Relaxed point defects in Cu2CdSiS4 (Pmn21)

Each is one defect in a periodic cell, named by the atoms that it adds and removes. Nearby atoms may have rearranged, and its site needn't be the most stable one. Unless it was free, the lattice is the bulk crystal's, which may come from another functional.

One interstitial B atom (BCd8Cu16S32Si8, atomic moments summing to 0.8 μB), loosely relaxed in r2SCAN:
65
Lattice="7.611 6.4396 -6.2391 7.611 -6.4396 -6.2391 -7.611 6.4396 -6.2391" pbc="T T T"
S 7.639 4.637 -16.661
S 5.55 7.431 -16.453
Cu 5.707 5.291 -15.606
S 3.815 1.858 -13.501
S 11.474 1.862 -13.512
S 3.836 8.245 -13.528
S 1.708 5.384 -13.307
S 5.937 5.354 -13.327
S 7.651 2.277 -13.086
Cu 1.918 1.075 -12.484
Cu 5.747 1.079 -12.54
Cu 9.557 1.073 -12.543
Cu 13.369 1.083 -12.489
Cd 3.804 4.189 -12.522
Si 7.639 4.343 -12.521
Cu 1.914 7.548 -12.482
Cu 5.752 7.513 -12.511
B 0.03 4.3 -10.58
S 7.638 -1.897 -10.353
S 7.635 4.561 -10.386
S 2.122 0.984 -10.209
S 5.556 1.027 -10.243
S 9.728 1.028 -10.243
S 5.541 7.446 -10.233
S -2.165 7.632 -10.217
S 2.214 7.667 -10.236
S 3.817 4.053 -9.96
S 3.914 -2.255 -9.926
S 11.378 -2.264 -9.925
S 0.048 5.888 -9.886
Cu 1.966 -1.158 -9.371
Si 3.833 1.971 -9.417
Si 11.452 1.976 -9.418
Cd 7.64 2.234 -9.375
Cd 0.026 2.33 -9.4
Cu 5.701 5.293 -9.378
Si 3.907 8.552 -9.406
Cd 0.022 8.792 -9.39
Cu 5.775 -1.074 -9.325
Cu 9.509 -1.08 -9.335
Cu 1.794 4.714 -9.264
Cu -1.755 4.798 -9.289
S 3.837 1.797 -7.286
S 1.727 -1.084 -7.092
S 5.96 -1.061 -7.061
S -5.869 5.364 -7.112
S 5.924 5.367 -7.103
S 7.645 -4.233 -6.953
S -1.709 5.319 -7.017
S 1.769 5.31 -7.018
S 0.034 2.264 -6.82
S 7.632 2.3 -6.842
Cd 3.857 -2.252 -6.29
Si 7.642 -2.196 -6.317
Cu 1.926 1.069 -6.262
Si 7.639 4.371 -6.307
Cu 5.752 1.096 -6.224
Cd -3.832 4.106 -6.213
Cd 3.892 4.098 -6.213
Si 0.028 4.324 -6.236
S 2.121 1.003 -3.983
S 3.858 -2.384 -3.729
Si 3.759 2.105 -3.156
Cd 0.024 2.181 -3.219
Cu 1.967 -1.159 -3.149

One interstitial B atom (BCd8Cu16S32Si8, charge +2, atomic moments summing to 0.5 μB), loosely relaxed in r2SCAN:
65
Lattice="7.611 6.4396 -6.2391 7.611 -6.4396 -6.2391 -7.611 6.4396 -6.2391" pbc="T T T"
S 7.594 4.634 -16.63
S 5.392 7.431 -16.49
Cu 5.677 5.322 -15.597
Cu 9.465 4.856 -15.491
S 3.809 1.836 -13.521
S 11.409 1.829 -13.52
S 3.796 8.29 -13.541
S 1.771 5.419 -13.388
S 5.985 5.473 -13.343
S 7.583 2.332 -13.088
Cd 3.911 4.214 -12.674
Cu 1.891 1.128 -12.5
Cu 5.72 1.122 -12.488
Cu 13.329 1.129 -12.491
Cu 9.47 1.178 -12.493
Si 7.637 4.393 -12.533
Cu 1.887 7.567 -12.514
Cu 5.756 7.629 -12.548
S 0.423 4.308 -10.471
B 1.942 3.274 -10.426
S 7.631 4.507 -10.389
S 7.632 -1.892 -10.323
S 5.475 7.513 -10.287
S 5.51 0.956 -10.222
S 9.595 0.988 -10.228
S 1.97 1.413 -10.22
S -2.069 7.381 -10.176
S 2.09 7.546 -10.243
S 3.642 4.043 -10.057
S 11.471 -2.38 -9.996
S 3.849 -2.304 -9.945
Cu 9.596 -1.178 -9.414
Si 3.876 1.968 -9.375
Si 11.284 1.966 -9.441
Si 3.806 8.504 -9.398
Cd -0.032 8.729 -9.387
Cu 5.734 -1.153 -9.289
Cd 7.562 2.211 -9.327
Cu 6.134 5.677 -9.254
Cu -2.208 5.315 -9.17
Cu 1.845 5.6 -9.187
Cd -0.996 2.785 -9.011
S 3.877 1.833 -7.264
S 1.75 -1.063 -7.085
S -5.876 5.401 -7.085
S 5.933 5.416 -7.074
S 5.974 -1.054 -7.017
S -1.672 5.384 -7.005
S 1.729 5.431 -6.989
S 7.613 -4.184 -6.912
S 0.089 2.332 -6.814
S 7.614 2.329 -6.808
Si 7.717 -2.122 -6.427
Cd 3.856 -2.286 -6.305
Cu 1.96 1.082 -6.293
Cd 3.843 4.178 -6.298
Si 7.644 4.397 -6.279
Cu 5.769 1.094 -6.202
Cd -3.826 4.16 -6.244
Si 0.047 4.372 -6.2
S 2.134 0.988 -4.013
S 3.76 -2.386 -3.762
Si 3.825 2 -3.179
Cd 0.022 2.175 -3.207
Cu 1.908 -1.131 -3.128
